Relaxed structures: P4/nmm InBi(001) on Fm-3m SrS(100)

4 cells of InBi(001) on 5 of SrS(100), with [010] along [01-3]; the film is strained by −2.1% and −2.1% in the plane and +4.8% along its normal. The learned potential PET-MAD placed the film on the substrate, for up to three pairs of terminations. DFT then relaxed up to 6 Å on each side of the interface, with the rest of the substrate held and the rest of the film rigid, and the same atoms of each slab alone.

The interface (24 Bi, 24 In, 30 S and 30 Sr atoms), relaxed in r2SCAN+rVV10:
108
Lattice="4.2603 8.5205 0 -8.5205 4.2603 0 0 0 46.08" pbc="T T F"
Sr -2.126 2.133 6.72
S -8.517 4.264 6.674
S -4.257 4.264 6.674
S 0.004 4.264 6.674
Sr -6.387 6.393 6.72
Sr -2.126 6.393 6.72
Sr 2.134 6.393 6.72
S -4.257 8.524 6.674
S 0.004 8.524 6.674
Sr -2.126 10.653 6.72
S -2.127 2.134 9.677
Sr -8.516 4.264 9.661
Sr -4.255 4.264 9.661
Sr 0.005 4.264 9.661
S -6.387 6.395 9.677
S -2.127 6.395 9.677
S 2.133 6.395 9.677
Sr -4.255 8.524 9.661
Sr 0.005 8.524 9.661
S -2.127 10.655 9.677
S 0 0 12.683
Sr -2.13 2.13 12.683
S -4.26 4.26 12.683
S 0 4.26 12.683
Sr -6.39 6.39 12.683
Sr -2.13 6.39 12.683
Sr 2.13 6.39 12.683
S -4.26 8.521 12.683
S 0 8.521 12.683
Sr -2.13 10.651 12.683
Sr 0 0 15.696
S -2.13 2.13 15.696
Sr -4.26 4.26 15.696
Sr 0 4.26 15.696
S -6.39 6.39 15.696
S -2.13 6.39 15.696
S 2.13 6.39 15.696
Sr -4.26 8.521 15.696
Sr 0 8.521 15.696
S -2.13 10.651 15.696
Sr -2.133 2.13 18.711
S -4.265 4.259 18.7
S -0.004 4.259 18.715
Sr -6.395 6.391 18.711
Sr -2.132 6.388 18.708
Sr 2.124 6.387 18.708
S -4.264 8.519 18.706
S -0.003 8.519 18.707
S 4.256 8.517 18.7
Sr -2.134 10.647 18.716
S -2.122 2.122 21.694
Sr -0.007 4.25 21.703
Sr -4.288 4.26 21.674
S -6.388 6.403 21.696
S -2.142 6.369 21.691
S 2.105 6.397 21.692
Sr -4.25 8.515 21.686
Sr -0.003 8.54 21.687
S -2.139 10.645 21.707
Sr -4.268 12.762 21.672
Bi -3.376 3.077 24.944
Bi -7.576 5.356 24.946
Bi -1.371 7.41 24.911
Bi -5.573 9.659 24.913
In -1.235 2.077 26.806
In -5.496 4.204 26.812
In -2.375 5.269 26.785
In 0.806 6.412 26.786
In -6.558 7.493 26.807
In -3.452 8.541 26.812
In -0.268 9.523 26.823
In -4.448 11.744 26.804
Bi -0.216 4.248 28.726
Bi -4.469 6.365 28.763
Bi 1.906 8.505 28.763
Bi -2.363 10.646 28.796
Bi -3.413 3.18 30.155
Bi -7.673 5.31 30.155
Bi -1.283 7.44 30.155
Bi -5.543 9.57 30.155
In -1.282 2.114 32.099
In -5.542 4.244 32.099
In -2.347 5.308 32.095
In 0.848 6.374 32.099
In -6.607 7.438 32.095
In -3.412 8.504 32.099
In -0.217 9.568 32.095
In -4.477 11.698 32.095
Bi -0.216 4.245 34.038
Bi -4.476 6.375 34.038
Bi 1.914 8.505 34.038
Bi -2.346 10.635 34.038
Bi -3.417 3.184 35.525
Bi -7.678 5.314 35.525
Bi -1.287 7.444 35.525
Bi -5.547 9.574 35.525
In -1.283 2.124 37.447
In -5.544 4.255 37.447
In -2.351 5.311 37.446
In 0.847 6.385 37.447
In -6.611 7.441 37.446
In -3.414 8.515 37.447
In -0.221 9.571 37.446
In -4.481 11.701 37.446
Bi -0.217 4.256 39.299
Bi -4.478 6.386 39.299
Bi 1.913 8.517 39.299
Bi -2.348 10.647 39.299

The strained slab of P4/nmm InBi(001) alone (24 Bi and 24 In atoms), relaxed in r2SCAN+rVV10:
48
Lattice="4.2603 8.5205 0 -8.5205 4.2603 0 0 0 28" pbc="T T F"
Bi -3.432 3.184 6.779
Bi -7.692 5.312 6.779
Bi -1.304 7.441 6.779
Bi -5.562 9.577 6.779
In -1.304 2.115 8.657
In -5.566 4.242 8.66
In -2.362 5.31 8.662
In 0.826 6.375 8.659
In -6.622 7.441 8.653
In -3.435 8.503 8.657
In -0.232 9.57 8.653
In -4.492 11.7 8.662
Bi -0.226 4.236 10.625
Bi -4.493 6.366 10.625
Bi 1.9 8.5 10.625
Bi -2.358 10.621 10.626
Bi -3.429 3.174 12.059
Bi -7.689 5.304 12.059
Bi -1.298 7.434 12.059
Bi -5.559 9.565 12.059
In -1.298 2.108 14.004
In -5.558 4.239 14.004
In -2.363 5.302 14
In 0.833 6.369 14.004
In -6.623 7.432 14
In -3.428 8.499 14.004
In -0.233 9.562 14
In -4.493 11.692 14
Bi -0.232 4.239 15.942
Bi -4.492 6.369 15.942
Bi 1.898 8.499 15.942
Bi -2.362 10.63 15.942
Bi -3.433 3.178 17.43
Bi -7.693 5.309 17.43
Bi -1.303 7.439 17.43
Bi -5.563 9.569 17.43
In -1.299 2.119 19.352
In -5.559 4.249 19.352
In -2.367 5.305 19.35
In 0.831 6.379 19.352
In -6.627 7.435 19.35
In -3.429 8.509 19.352
In -0.237 9.566 19.35
In -4.497 11.696 19.35
Bi -0.233 4.251 21.204
Bi -4.494 6.381 21.204
Bi 1.897 8.511 21.204
Bi -2.363 10.641 21.204
